Relaxed structures from a DFT study of a Ge dangling bond (backed by three Ge) near the interface of GeO2 on Ge(001)

They can include metastable forms and reference structures, such as a clean host or a free molecule. Learned potentials proposed many of the starting structures, and made any amorphous part.

A reaction's end (Ge124H7O63, charge -1), relaxed in r2SCAN:
194
Lattice="11.3532 0 0 0 11.3532 0 0.4811 -0.3806 28.5721" pbc="T T T"
H 4.343 9.276 0.048
O 5.007 4.824 0.108
O 5.79 0.573 0.564
O 3.159 2.826 0.815
O 8.576 8.227 0.782
H 11.141 5.425 1.013
Ge 7.208 1.364 1.308
Ge 2.026 7.43 1.285
Ge 9.758 9.471 1.311
Ge 1.969 1.648 1.437
Ge 4.278 4.025 1.513
Ge 10.18 4.357 1.531
Ge 3.86 9.165 1.476
Ge 7.451 7.111 1.659
Ge 8.6 11.187 2.648
Ge 2.943 5.631 2.748
Ge 0.193 8.395 2.655
Ge 3.053 11.176 2.699
Ge 0.181 2.748 2.754
Ge 5.915 2.785 2.828
Ge 5.732 8.355 2.852
Ge 8.742 5.596 3.025
Ge 10.07 1.262 4.086
Ge 1.522 9.88 4.145
Ge 4.487 1.254 4.157
Ge 1.552 4.196 4.194
Ge 7.184 9.858 4.171
Ge 7.258 4.168 4.314
Ge 4.397 6.908 4.274
Ge 10.216 7.047 4.267
Ge 3.022 2.725 5.535
Ge 8.71 2.691 5.597
Ge 2.962 8.425 5.576
Ge 8.677 8.459 5.571
Ge 0.113 11.256 5.59
Ge 5.814 5.547 5.712
Ge 0.203 5.585 5.686
Ge 5.853 11.256 5.658
Ge 1.57 1.334 6.972
Ge 10.103 4.14 7.031
Ge 7.272 7.029 7.015
Ge 4.4 9.823 7.018
Ge 10.067 9.85 7.045
Ge 7.288 1.313 7.053
Ge 4.398 4.103 7.068
Ge 1.61 7.009 7.071
Ge 2.982 -0.088 8.402
Ge 0.18 2.736 8.443
Ge 8.672 5.582 8.414
Ge 0.15 8.416 8.445
Ge 5.844 8.426 8.446
Ge 8.678 -0.092 8.493
Ge 5.855 2.715 8.462
Ge 3.013 5.571 8.481
Ge 4.408 1.299 9.85
Ge 7.266 4.177 9.845
Ge 1.588 9.841 9.836
Ge 10.121 1.327 9.887
Ge 1.584 4.145 9.888
Ge 4.454 6.993 9.883
Ge 10.077 6.988 9.857
Ge 7.239 9.846 9.899
Ge 0.195 -0.117 11.277
Ge 5.781 -0.106 11.308
Ge 3.032 2.727 11.293
Ge 8.693 2.785 11.261
Ge 5.858 5.559 11.298
Ge 11.499 5.575 11.272
Ge 8.668 8.41 11.291
Ge 3.031 8.453 11.261
Ge 7.201 1.402 12.622
Ge 1.596 7.018 12.626
Ge 1.653 1.253 12.699
Ge 4.435 4.156 12.739
Ge 10.107 4.17 12.731
Ge 7.234 7.003 12.716
Ge 10.122 9.826 12.69
Ge 4.386 9.84 12.795
Ge 8.617 -0.049 13.941
Ge 0.254 2.696 14.037
Ge 2.982 5.616 14.065
Ge 8.688 5.639 14.126
Ge 0.243 8.404 14.105
Ge 5.822 2.723 14.201
Ge 5.803 8.392 14.18
Ge 3.009 -0.094 14.301
Ge 10.132 1.277 15.352
Ge 7.229 9.929 15.427
Ge 1.658 4.113 15.454
Ge 10.193 6.986 15.529
H 7.5 1.568 15.576
Ge 7.296 4.221 15.555
Ge 4.265 7.031 15.617
Ge 1.573 9.761 15.728
Ge 4.576 1.171 15.76
H 7.35 1.316 16.279
Ge 9.142 8.948 16.54
Ge 10.895 10.757 16.706
Ge 9.059 2.978 16.757
Ge 11.42 5.312 16.839
Ge 3.349 3.001 16.887
Ge 5.635 5.463 16.877
Ge 6.22 -0.079 17.239
Ge 2.953 8.388 17.313
O 10.2 4.155 17.395
O 4.491 4.24 17.498
H 0.718 5.745 18.129
O 6.368 6.394 18.212
O 8.422 8.752 18.167
O 10.807 0.141 18.34
O 8.51 2.189 18.26
O 2.482 2.492 18.361
Ge 4.741 9.698 18.373
O 2.099 7.406 18.624
O 3.837 10.977 19.249
O 10.673 7.435 19.407
O 6.703 3.838 19.524
Ge 9.188 8.355 19.676
O 5.418 8.669 19.688
O 1.079 9.707 19.713
Ge 8.227 2.981 19.775
Ge 6.329 7.188 19.773
Ge 0.957 7.97 19.829
Ge 11.048 10.764 19.896
Ge 2.582 2.95 20.036
O 9.567 4.003 20.223
O 3.818 4.158 20.292
O 1.09 3.738 20.469
O 7.934 7.455 20.473
O 9.684 9.827 20.502
Ge 5.491 4.357 20.696
Ge 3.914 0.178 20.879
O 11.474 0.708 20.952
O 2.85 1.548 21.043
O 5.664 6.073 20.973
O 8.011 1.821 21.069
O 5.561 0.602 21.313
Ge 10.925 3.871 21.308
O 1.262 7.554 21.507
O 3.433 10.225 21.931
Ge 6.556 1.829 22.043
O 5.861 3.437 22.144
O 10.877 5.391 22.128
Ge 11.208 1.065 22.636
O 10.655 2.715 22.588
O 5.655 8.395 22.579
Ge 0.419 6.705 22.792
O 10.034 -0.052 23.232
Ge 4.388 9.482 23.175
O 3.375 2.809 23.58
O 10.44 7.548 23.615
O 1.25 0.95 23.69
O 7 1.453 23.677
O 7.692 6.41 23.709
Ge 6.098 7.16 23.769
O 1.683 6.231 23.917
H 3.897 3.521 23.969
O 4.659 6.119 23.97
O 3.207 8.605 24.121
O 5.01 10.791 24.162
Ge 6.557 0.063 24.623
Ge 2.076 2.213 24.573
Ge 9.229 6.718 24.602
Ge 3.174 6.917 24.559
O 7.917 10.31 24.635
Ge 9.515 -0.309 24.887
O 0.976 3.533 24.87
O 10.025 5.239 25.114
O 6.015 8.216 25.18
O 10.488 9.768 25.552
H 9.49 0.949 25.73
O 2.787 1.507 26.007
Ge 11.232 4.303 25.971
O 8.732 7.626 26.03
O 6.421 0.671 26.264
O 3.087 6.692 26.295
Ge 7.088 8.01 26.527
O 1.709 10.167 26.486
O 10.378 2.998 26.787
O 11.802 7.715 26.914
Ge 11.527 9.435 26.887
Ge 2.652 0.147 27.075
O 0.855 5.092 27.203
O 6.391 6.607 27.293
Ge 1.732 6.616 27.431
O 6.907 9.456 27.497
O 4.198 10.779 27.463
Ge 5.94 10.942 27.538
O 8.118 4.349 27.651
Ge 9.358 3.223 28.209
Ge 6.951 5.408 28.445
O 10.805 9.916 28.412
O 1.774 0.653 28.501
O 8.606 1.649 28.511

A reaction's end (Ge124H7O63, charge -1), relaxed in r2SCAN:
194
Lattice="11.3532 0 0 0 11.3532 0 0.4811 -0.3806 28.5721" pbc="T T T"
H 4.34 9.245 0.042
O 5.062 4.745 0.092
O 5.763 0.564 0.59
O 3.163 2.827 0.792
O 8.581 8.23 0.769
H 11.142 5.417 1
Ge 7.189 1.371 1.309
Ge 2.016 7.443 1.306
Ge 9.748 9.493 1.283
Ge 1.97 1.651 1.41
Ge 4.284 4.013 1.504
Ge 10.186 4.354 1.534
Ge 3.866 9.161 1.474
Ge 7.468 7.112 1.655
Ge 0.191 8.428 2.645
Ge 8.606 11.203 2.633
Ge 0.2 2.751 2.744
Ge 2.961 5.636 2.731
Ge 3.066 11.185 2.671
Ge 5.916 2.792 2.834
Ge 5.751 8.361 2.837
Ge 8.762 5.605 3.023
Ge 4.5 1.252 4.145
Ge 10.091 1.267 4.068
Ge 1.542 9.9 4.125
Ge 1.577 4.2 4.179
Ge 7.205 9.864 4.156
Ge 7.278 4.175 4.301
Ge 4.425 6.909 4.253
Ge 10.238 7.061 4.254
Ge 3.05 2.732 5.519
Ge 2.993 8.437 5.537
Ge 8.738 2.701 5.574
Ge 8.706 8.472 5.555
Ge 0.142 11.271 5.572
Ge 5.879 11.263 5.643
Ge 0.239 5.602 5.665
Ge 5.845 5.557 5.695
Ge 1.603 1.344 6.951
Ge 7.326 1.318 7.029
Ge 4.435 4.11 7.044
Ge 10.136 4.152 7.001
Ge 1.661 7.028 7.038
Ge 7.309 7.036 6.992
Ge 4.431 9.825 6.993
Ge 10.11 9.856 7.024
Ge 3.019 -0.08 8.374
Ge 5.897 2.723 8.432
Ge 0.219 2.755 8.409
Ge 3.06 5.588 8.447
Ge 8.722 5.601 8.389
Ge 0.209 8.431 8.416
Ge 5.886 8.433 8.417
Ge 8.722 -0.087 8.464
Ge 4.451 1.306 9.812
Ge 10.178 1.329 9.847
Ge 1.624 4.172 9.842
Ge 7.314 4.189 9.808
Ge 10.154 6.999 9.822
Ge 1.64 9.854 9.823
Ge 4.505 7.002 9.856
Ge 7.294 9.842 9.867
Ge 3.062 2.746 11.229
Ge 8.761 2.798 11.206
Ge 0.218 5.597 11.25
Ge 8.756 8.421 11.249
Ge 3.089 8.459 11.239
Ge 0.248 -0.092 11.262
Ge 5.824 -0.116 11.253
Ge 5.919 5.57 11.267
Ge 7.261 1.403 12.529
Ge 1.659 7.035 12.619
Ge 1.715 1.288 12.673
Ge 4.448 4.178 12.672
Ge 10.181 4.163 12.686
Ge 7.346 6.995 12.661
Ge 10.194 9.84 12.683
Ge 4.461 9.84 12.764
Ge 8.646 -0.02 13.897
Ge 0.326 2.743 14.038
Ge 5.854 2.705 14.052
Ge 8.8 5.624 14.095
Ge 3.086 5.673 14.066
Ge 5.896 8.344 14.093
Ge 0.349 8.45 14.118
Ge 3.001 -0.139 14.24
Ge 10.284 1.152 15.291
Ge 7.353 9.868 15.329
Ge 7.176 4.303 15.372
Ge 1.721 4.182 15.461
Ge 10.273 6.997 15.501
Ge 4.575 1.232 15.582
Ge 4.283 7.201 15.606
Ge 1.804 9.628 15.813
H 7.952 3.217 16.317
Ge 9.247 8.947 16.544
Ge 11.091 10.674 16.687
Ge 3.424 3.03 16.823
Ge 5.612 5.552 16.805
Ge 11.459 5.348 16.868
Ge 5.921 11.001 16.917
Ge 9.447 2.634 17.057
O 10.146 4.195 17.338
O 4.558 4.26 17.461
Ge 2.626 7.871 17.6
H 6.787 0.482 17.872
O 8.485 8.659 18.127
H 0.659 5.807 18.207
O 6.468 6.321 18.167
O 10.863 0.206 18.256
O 2.62 2.372 18.262
Ge 4.468 9.501 18.282
O 8.713 2.126 18.561
O 3.916 10.969 19.171
O 2.214 7.372 19.414
O 6.713 3.789 19.542
O 5.508 8.704 19.534
Ge 6.336 7.187 19.691
O 10.688 7.525 19.666
Ge 9.169 8.403 19.71
O 0.998 9.831 19.805
Ge 2.57 2.854 19.935
Ge 10.958 10.881 19.865
Ge 8.266 3.072 19.962
O 0.972 3.515 20.153
O 3.768 4.092 20.236
Ge 0.913 8.128 20.239
O 9.543 4.192 20.369
O 9.536 9.985 20.397
O 7.898 7.486 20.469
Ge 5.437 4.358 20.636
Ge 3.947 0.143 20.81
O 11.249 0.862 20.927
O 5.591 6.078 20.854
O 2.799 1.456 20.959
Ge 11.045 3.963 21.249
O 5.556 0.691 21.268
O 8.027 1.962 21.286
O 11.496 5.513 21.846
O 3.498 10.165 21.847
O 0.978 8.108 21.993
Ge 6.478 1.907 22.108
O 5.776 3.515 22.142
Ge 11.124 1.186 22.634
O 10.782 2.903 22.614
O 5.617 8.309 22.613
Ge 11.698 6.812 22.963
Ge 4.378 9.453 23.161
O 9.902 0.148 23.276
O 3.331 2.769 23.514
O 10.161 7.377 23.599
O 1.174 0.958 23.667
O 6.848 1.536 23.76
Ge 5.991 7.099 23.848
H 3.822 3.527 23.857
O 7.526 6.237 23.856
O 4.522 6.11 24.051
O 3.183 8.645 24.147
O 4.985 10.782 24.124
O 1.527 6.351 24.177
Ge 2.06 2.182 24.547
Ge 6.496 0.086 24.647
O 7.87 10.352 24.641
Ge 9.074 6.572 24.706
Ge 3.094 6.985 24.67
Ge 9.468 -0.28 24.921
O 1.038 3.54 24.938
O 9.995 5.14 25.129
O 5.959 8.207 25.222
O 10.469 9.753 25.478
H 9.454 0.897 25.872
O 2.807 1.433 25.94
Ge 11.247 4.274 26.01
O 8.657 7.56 26.099
O 6.348 0.663 26.296
O 3.07 6.811 26.411
O 1.665 10.145 26.488
Ge 7.017 7.992 26.58
O 10.412 2.96 26.828
Ge 11.465 9.438 26.861
O 11.724 7.719 26.965
Ge 2.622 0.122 27.059
O 0.838 5.11 27.231
O 6.316 6.595 27.349
Ge 1.677 6.649 27.49
O 6.883 9.457 27.521
O 4.153 10.746 27.497
O 8.167 4.393 27.627
Ge 5.894 10.928 27.571
Ge 9.355 3.221 28.218
O 10.723 9.957 28.365
O 1.753 0.681 28.472
O 8.552 1.67 28.496
Ge 6.962 5.391 28.454

A reaction's end (Ge124H7O63, charge -1), relaxed in r2SCAN:
194
Lattice="11.3532 0 0 0 11.3532 0 0.4811 -0.3806 28.5721" pbc="T T T"
O 4.996 4.825 0.111
H 4.331 9.284 0.057
O 5.781 0.57 0.581
O 3.149 2.823 0.822
O 8.567 8.224 0.788
H 11.133 5.425 1.019
Ge 7.202 1.367 1.314
Ge 2.018 7.434 1.285
Ge 9.749 9.47 1.315
Ge 1.959 1.646 1.448
Ge 4.268 4.024 1.517
Ge 10.171 4.356 1.535
Ge 3.85 9.166 1.486
Ge 7.441 7.109 1.663
Ge 2.931 5.63 2.748
Ge 0.183 8.393 2.659
Ge 3.042 11.174 2.71
Ge 8.59 11.185 2.653
Ge 0.168 2.745 2.761
Ge 5.904 2.784 2.834
Ge 5.722 8.352 2.857
Ge 8.731 5.592 3.03
Ge 10.058 1.257 4.093
Ge 4.479 1.251 4.163
Ge 1.541 4.193 4.198
Ge 1.511 9.875 4.153
Ge 7.175 9.854 4.174
Ge 7.248 4.163 4.321
Ge 4.385 6.903 4.278
Ge 10.206 7.042 4.271
Ge 3.009 2.72 5.539
Ge 8.696 2.683 5.607
Ge 2.949 8.417 5.584
Ge 8.666 8.453 5.575
Ge 0.1 11.25 5.596
Ge 5.801 5.54 5.717
Ge 0.19 5.578 5.69
Ge 5.842 11.248 5.663
Ge 1.558 1.327 6.975
Ge 10.091 4.131 7.037
Ge 7.26 7.021 7.018
Ge 4.389 9.815 7.024
Ge 7.272 1.301 7.063
Ge 4.383 4.096 7.073
Ge 1.597 7 7.078
Ge 10.055 9.841 7.051
Ge 2.965 -0.098 8.404
Ge 0.168 2.727 8.449
Ge 8.657 5.572 8.418
Ge 8.665 -0.106 8.501
Ge 5.834 2.703 8.468
Ge 2.998 5.561 8.49
Ge 5.83 8.412 8.452
Ge 11.488 8.405 8.453
Ge 7.25 4.163 9.844
Ge 1.576 9.829 9.84
Ge 4.38 1.292 9.858
Ge 10.111 1.313 9.891
Ge 1.567 4.136 9.9
Ge 4.44 6.981 9.893
Ge 10.063 6.974 9.864
Ge 7.226 9.828 9.907
Ge 5.761 -0.118 11.299
Ge 11.538 -0.131 11.282
Ge 3.001 2.714 11.312
Ge 8.681 2.775 11.256
Ge 5.841 5.537 11.302
Ge 11.481 5.563 11.287
Ge 3.013 8.439 11.269
Ge 8.654 8.386 11.301
Ge 7.185 1.389 12.602
Ge 1.579 7.005 12.641
Ge 1.619 1.243 12.726
Ge 4.414 4.141 12.75
Ge 10.085 4.152 12.741
Ge 7.222 6.968 12.723
Ge 10.113 9.808 12.689
Ge 4.37 9.835 12.792
Ge 8.586 -0.073 13.908
Ge 11.546 2.669 14.074
Ge 2.958 5.601 14.088
Ge 11.583 8.392 14.128
Ge 5.814 2.698 14.183
Ge 8.667 5.601 14.153
Ge 5.787 8.374 14.157
Ge 3.008 -0.094 14.309
Ge 10.037 1.232 15.365
Ge 7.231 9.899 15.384
Ge 1.626 4.088 15.472
Ge 7.242 4.175 15.562
Ge 4.251 7.048 15.612
Ge 10.176 6.958 15.55
Ge 1.574 9.768 15.736
Ge 4.601 1.177 15.755
Ge 9.136 8.938 16.535
Ge 10.881 10.746 16.706
Ge 8.928 2.882 16.774
Ge 3.342 3.003 16.895
Ge 11.358 5.25 16.865
Ge 5.615 5.485 16.869
Ge 6.373 0.025 17.134
O 10.096 4.088 17.305
Ge 3.013 8.455 17.323
O 4.466 4.268 17.486
H 0.595 5.642 18.202
O 6.313 6.456 18.198
O 8.421 8.791 18.17
O 10.798 0.147 18.337
O 8.429 2.188 18.335
Ge 4.862 9.811 18.334
O 2.454 2.562 18.383
O 2.136 7.446 18.601
H 5.409 2.419 18.844
H 5.207 1.709 18.94
O 3.952 11.06 19.25
O 10.705 7.484 19.357
O 6.855 4.066 19.626
Ge 9.217 8.385 19.664
O 5.522 8.777 19.658
O 1.118 9.743 19.704
Ge 8.287 3.056 19.829
Ge 6.357 7.252 19.759
Ge 0.988 8.003 19.805
Ge 11.079 10.788 19.895
Ge 2.659 3.006 20.054
O 9.731 3.967 20.157
O 3.906 4.212 20.257
O 7.977 7.455 20.45
O 9.722 9.843 20.51
O 1.218 3.824 20.593
Ge 5.548 4.466 20.745
Ge 3.981 0.221 20.897
O 11.511 0.733 20.951
O 2.926 1.598 21.05
O 5.654 6.191 20.993
O 8.034 1.935 21.148
Ge 11.006 3.895 21.339
O 5.611 0.632 21.409
O 1.259 7.58 21.488
O 3.464 10.263 21.922
Ge 6.569 1.909 22.103
O 10.87 5.419 22.144
O 5.863 3.515 22.183
Ge 11.245 1.081 22.639
O 10.697 2.734 22.603
O 5.679 8.462 22.593
Ge 0.423 6.74 22.785
O 10.065 -0.032 23.23
Ge 4.402 9.534 23.19
O 3.402 2.837 23.617
O 10.447 7.58 23.619
O 1.288 0.968 23.692
O 6.993 1.536 23.742
O 7.698 6.447 23.7
Ge 6.108 7.205 23.763
O 1.693 6.271 23.904
H 3.902 3.566 24.005
O 4.665 6.166 23.955
O 3.214 8.649 24.119
O 5.006 10.838 24.194
Ge 6.556 0.114 24.647
Ge 2.091 2.236 24.591
Ge 9.235 6.743 24.601
Ge 3.179 6.958 24.551
O 7.916 10.362 24.618
Ge 9.519 -0.275 24.88
O 0.981 3.552 24.878
O 10.026 5.261 25.112
O 6.019 8.241 25.189
O 10.465 9.791 25.566
H 9.503 0.988 25.715
O 2.784 1.53 26.034
Ge 11.229 4.321 25.973
O 8.732 7.639 26.035
O 6.428 0.687 26.299
O 3.086 6.719 26.286
Ge 7.088 8.017 26.537
O 1.694 10.19 26.477
O 10.373 3.016 26.788
O 11.799 7.734 26.904
Ge 11.517 9.452 26.889
Ge 2.647 0.155 27.083
O 0.853 5.112 27.203
O 6.386 6.609 27.292
Ge 1.73 6.636 27.423
O 6.905 9.46 27.511
O 4.192 10.778 27.465
Ge 5.933 10.943 27.554
O 8.108 4.351 27.653
Ge 9.35 3.228 28.211
Ge 6.94 5.41 28.447
O 10.801 9.919 28.421
O 1.768 0.645 28.514
O 8.6 1.653 28.516

A reaction's end (Ge124H7O63, charge -1), relaxed in HSE06:
194
Lattice="11.3532 0 0 0 11.3532 0 0.4811 -0.3806 28.5721" pbc="T T T"
O 4.982 4.874 0.135
H 4.311 9.308 0.067
O 5.803 0.552 0.565
O 3.149 2.832 0.848
O 8.577 8.24 0.807
H 11.146 5.428 1.014
Ge 7.204 1.352 1.321
Ge 2.023 7.43 1.308
Ge 9.762 9.475 1.332
Ge 1.966 1.653 1.466
Ge 4.268 4.037 1.522
Ge 10.179 4.366 1.54
Ge 3.847 9.172 1.502
Ge 7.446 7.119 1.657
Ge 0.184 8.391 2.671
Ge 3.039 11.177 2.726
Ge 8.594 11.185 2.665
Ge 0.168 2.749 2.765
Ge 5.904 2.782 2.824
Ge 2.932 5.632 2.765
Ge 5.724 8.354 2.861
Ge 8.728 5.596 3.026
Ge 10.059 1.261 4.097
Ge 4.478 1.256 4.161
Ge 1.537 4.195 4.202
Ge 1.508 9.874 4.159
Ge 7.173 9.856 4.179
Ge 7.247 4.163 4.312
Ge 4.386 6.908 4.284
Ge 10.203 7.04 4.269
Ge 3.008 2.72 5.532
Ge 8.694 2.687 5.602
Ge 2.946 8.419 5.584
Ge 8.664 8.448 5.565
Ge 0.097 11.249 5.597
Ge 5.802 5.538 5.712
Ge 0.182 5.579 5.688
Ge 5.836 11.254 5.66
Ge 1.559 1.328 6.967
Ge 10.085 4.135 7.033
Ge 7.261 7.02 7.007
Ge 4.383 9.821 7.018
Ge 10.051 9.831 7.039
Ge 7.268 1.306 7.054
Ge 4.38 4.093 7.061
Ge 1.587 6.999 7.073
Ge 2.962 -0.094 8.403
Ge 0.163 2.721 8.431
Ge 8.657 5.582 8.414
Ge 5.823 8.412 8.429
Ge 5.831 2.708 8.462
Ge 2.987 5.551 8.469
Ge 11.484 8.406 8.45
Ge 8.65 11.231 8.473
Ge 10.091 1.298 9.842
Ge 7.24 4.179 9.834
Ge 1.568 9.837 9.838
Ge 4.382 1.295 9.854
Ge 1.556 4.131 9.883
Ge 4.417 6.989 9.851
Ge 10.055 6.985 9.867
Ge 7.213 9.822 9.891
Ge 8.681 2.761 11.205
Ge 5.763 -0.123 11.293
Ge 11.491 -0.135 11.256
Ge 2.992 2.707 11.299
Ge 5.811 5.568 11.264
Ge 11.483 5.562 11.267
Ge 3.005 8.431 11.251
Ge 8.634 8.399 11.304
Ge 7.21 1.374 12.579
Ge 1.563 7.02 12.626
Ge 1.579 1.227 12.685
Ge 10.085 4.12 12.679
Ge 4.411 4.158 12.707
Ge 7.219 6.944 12.709
Ge 10.116 9.795 12.701
Ge 4.38 9.811 12.779
Ge 8.646 -0.024 13.929
Ge 11.583 2.72 14.044
Ge 2.956 5.62 14.048
Ge 5.82 2.712 14.107
Ge 8.7 5.575 14.075
Ge 11.442 8.264 14.131
Ge 2.888 -0.188 14.232
Ge 5.811 8.366 14.178
Ge 10.096 1.32 15.377
Ge 7.219 9.985 15.371
Ge 4.306 1.345 15.521
Ge 7.248 4.175 15.492
Ge 1.517 4.255 15.471
Ge 4.255 7.03 15.602
Ge 9.768 7.176 15.583
Ge 1.45 9.663 15.693
Ge 11.136 5.468 16.703
Ge 5.778 -0.067 16.804
Ge 8.945 2.953 16.765
Ge 3.232 3.13 16.837
Ge 5.637 5.458 16.823
Ge 10.955 10.885 16.772
Ge 8.808 9.767 17.156
O 10.105 4.142 17.31
Ge 2.909 8.34 17.302
O 4.508 4.222 17.428
H 6.614 0.839 17.711
H 0.507 5.861 17.978
O 8.901 8.205 18.017
O 6.367 6.396 18.15
O 8.495 2.202 18.32
O 2.602 2.436 18.341
Ge 4.647 9.749 18.348
H 8.25 10.697 18.262
O 11.19 0.254 18.407
O 2.214 7.265 18.627
O 3.91 11.038 19.308
O 5.637 8.79 19.488
O 6.766 3.94 19.551
O 1.165 9.492 19.576
Ge 6.392 7.228 19.68
Ge 9.364 8.163 19.688
Ge 8.266 3.055 19.811
O 10.807 7.173 19.79
Ge 1.103 7.783 19.889
Ge 11.253 10.659 19.857
Ge 2.651 2.978 19.987
O 9.626 4.052 20.247
O 3.855 4.212 20.227
O 1.124 3.727 20.339
O 9.801 9.762 20.288
O 7.968 7.457 20.441
Ge 5.51 4.45 20.669
Ge 3.979 0.246 20.936
O 5.638 6.177 20.881
O 0.466 0.374 21.074
O 2.955 1.642 21.062
O 8.021 1.939 21.129
Ge 11.019 3.841 21.269
O 5.61 0.692 21.365
O 1.469 7.454 21.573
O 3.506 10.277 21.961
Ge 6.566 1.95 22.087
O 5.857 3.549 22.129
O 11.08 5.246 22.261
O 10.759 2.562 22.411
Ge 11.379 0.961 22.635
O 5.679 8.43 22.583
Ge 0.53 6.654 22.828
Ge 4.442 9.525 23.213
O 10.172 -0.098 23.256
O 10.502 7.491 23.576
O 1.374 0.967 23.739
O 6.969 1.587 23.731
O 3.421 2.899 23.684
O 7.733 6.445 23.678
Ge 6.145 7.195 23.756
O 4.711 6.165 23.995
O 1.748 6.264 24.024
H 3.924 3.616 24.079
O 3.277 8.642 24.163
O 5.075 10.836 24.175
Ge 6.595 0.158 24.642
Ge 2.121 2.258 24.636
Ge 9.268 6.72 24.581
Ge 3.244 6.961 24.616
O 7.96 10.427 24.598
Ge 9.576 -0.273 24.886
O 0.934 3.505 24.884
O 10.025 5.251 25.154
O 6.078 8.245 25.161
O 10.452 9.781 25.631
H 9.587 1.011 25.691
Ge 11.239 4.317 25.994
O 8.755 7.635 25.993
O 2.805 1.575 26.087
O 6.452 0.691 26.299
O 3.148 6.74 26.35
Ge 7.125 8.016 26.517
O 1.684 10.252 26.463
O 10.383 3.031 26.825
O 0.517 7.761 26.943
Ge 11.55 9.466 26.917
Ge 2.672 0.173 27.095
O 0.892 5.121 27.185
O 6.435 6.606 27.263
Ge 1.769 6.633 27.45
O 4.216 10.78 27.431
O 6.913 9.455 27.482
Ge 5.952 10.937 27.54
O 8.084 4.314 27.694
Ge 9.35 3.221 28.235
Ge 6.941 5.417 28.443
O 1.805 0.628 28.536
O 10.852 9.915 28.456
O 8.631 1.643 28.554
